Relaxed surfaces of Ga2SiTe (I-42d)

Miller indices refer to the conventional cell with roughly a = 6.0 Å, c = 12.0 Å. A slab's termination, or an adsorbate's site, needn't be the most stable one. Unless it was free, the lattice is the bulk crystal's, which may come from another functional.

A (110) slab with H added as an adsorbate (8 Ga, 1 H, 4 Si and 4 Te atoms, net moment 1 μB), relaxed in r2SCAN with the first 8 atoms held:
17
Lattice="7.2402 0 0 -2.4203 6.8237 0 0 0 20.9454" pbc="T T F"
Si 2.549 3.448 5.684
Te 7.149 0.003 5.972
Ga 0.498 2.549 6.502
Ga 2.355 5.629 6.665
Ga 3.425 2.449 7.719
Si 3.47 0.081 8.192
Te 5.932 3.488 8.241
Ga -1.264 6.243 8.32
Ga 2.337 6.246 10.146
Si 7.08 0.098 10.238
Te 2.39 3.474 10.177
Ga -0.122 2.475 10.524
Ga -1.203 5.818 11.819
Si 5.91 3.506 12.349
Ga 3.622 2.67 12.481
Te 1.158 6.771 12.53
H -0.559 3.171 13.586

A (110) slab with H added as an adsorbate (8 Ga, 1 H, 4 Si and 4 Te atoms, net moment 1 μB), relaxed in r2SCAN with the first 8 atoms held:
17
Lattice="7.2402 0 0 -2.4203 6.8237 0 0 0 20.9454" pbc="T T F"
Si 2.549 3.448 5.684
Te 7.149 0.003 5.972
Ga 0.498 2.549 6.502
Ga 2.355 5.629 6.665
Ga 3.425 2.449 7.719
Si 3.47 0.081 8.192
Te 5.932 3.488 8.241
Ga -1.264 6.243 8.32
Si 7.08 0.097 10.239
Te 2.364 3.484 10.186
Ga 2.335 6.25 10.151
Ga -0.118 2.47 10.553
Ga -1.19 5.829 11.829
Si 5.86 3.517 12.303
Ga 3.614 2.671 12.478
Te 1.173 6.798 12.526
H 2.625 3.109 13.593

A (110) slab with H added as an adsorbate (8 Ga, 1 H, 4 Si and 4 Te atoms, net moment 1 μB), relaxed in r2SCAN with the first 8 atoms held:
17
Lattice="7.2402 0 0 -2.4203 6.8237 0 0 0 20.9454" pbc="T T F"
Si 2.549 3.448 5.684
Te 7.149 0.003 5.972
Ga 0.498 2.549 6.502
Ga 2.355 5.629 6.665
Ga 3.425 2.449 7.719
Si 3.47 0.081 8.192
Te 5.932 3.488 8.241
Ga -1.264 6.243 8.32
Ga 2.369 6.286 10.137
Te 2.279 3.498 10.184
Si 7.13 0.009 10.271
Ga -0.2 2.383 10.564
Ga 3.975 2.498 11.956
Si -1.263 3.679 12.293
Ga -1.494 6.102 12.321
Te 3.575 0.003 12.512
H -2.024 6.662 13.671

A (110) slab with H added as an adsorbate (8 Ga, 1 H, 4 Si and 4 Te atoms, net moment 1 μB), relaxed in r2SCAN with the first 8 atoms held:
17
Lattice="7.2402 0 0 -2.4203 6.8237 0 0 0 20.9454" pbc="T T F"
Si 2.549 3.448 5.684
Te 7.149 0.003 5.972
Ga 0.498 2.549 6.502
Ga 2.355 5.629 6.665
Ga 3.425 2.449 7.719
Si 3.47 0.081 8.192
Te 5.932 3.488 8.241
Ga -1.264 6.243 8.32
Ga 2.338 6.244 10.146
Si 7.082 0.092 10.247
Te 2.325 3.475 10.187
Ga -0.107 2.455 10.572
H 4.908 3.659 11.133
Ga -1.158 5.867 11.838
Si 5.882 3.553 12.328
Ga 3.563 2.718 12.576
Te 1.206 6.798 12.551

A (110) slab with H added as an adsorbate (8 Ga, 1 H, 4 Si and 4 Te atoms, net moment 1 μB), relaxed in r2SCAN with the first 8 atoms held:
17
Lattice="7.2402 0 0 -2.4203 6.8237 0 0 0 20.9454" pbc="T T F"
Si 2.549 3.448 5.684
Te 7.149 0.003 5.972
Ga 0.498 2.549 6.502
Ga 2.355 5.629 6.665
Ga 3.425 2.449 7.719
Si 3.47 0.081 8.192
Te 5.932 3.488 8.241
Ga -1.264 6.243 8.32
Ga 2.345 6.288 10.141
Te 2.289 3.506 10.188
Si 7.097 0.043 10.253
Ga -0.197 2.392 10.608
H -1.396 4.533 11.238
Ga 4.064 2.547 11.913
Ga -1.507 6.139 12.322
Te 3.586 0.048 12.521
Si -1.138 3.617 12.506

A (110) slab (8 Ga, 4 Si and 4 Te atoms), relaxed in r2SCAN with the first 8 atoms held:
16
Lattice="7.2402 0 0 -2.4203 6.8237 0 0 0 20.9454" pbc="T T F"
Si 2.549 3.448 5.684
Te 7.149 0.003 5.972
Ga 0.498 2.549 6.502
Ga 2.355 5.629 6.665
Ga 3.425 2.449 7.719
Si 3.47 0.081 8.192
Te 5.932 3.488 8.241
Ga -1.264 6.243 8.32
Ga 2.36 6.243 10.128
Te 2.319 3.488 10.203
Si 7.094 0.085 10.252
Ga -0.191 2.455 10.732
Ga -1.243 5.649 11.782
Ga 4.125 2.577 11.952
Te 3.546 0.023 12.474
Si -1.055 3.466 12.764
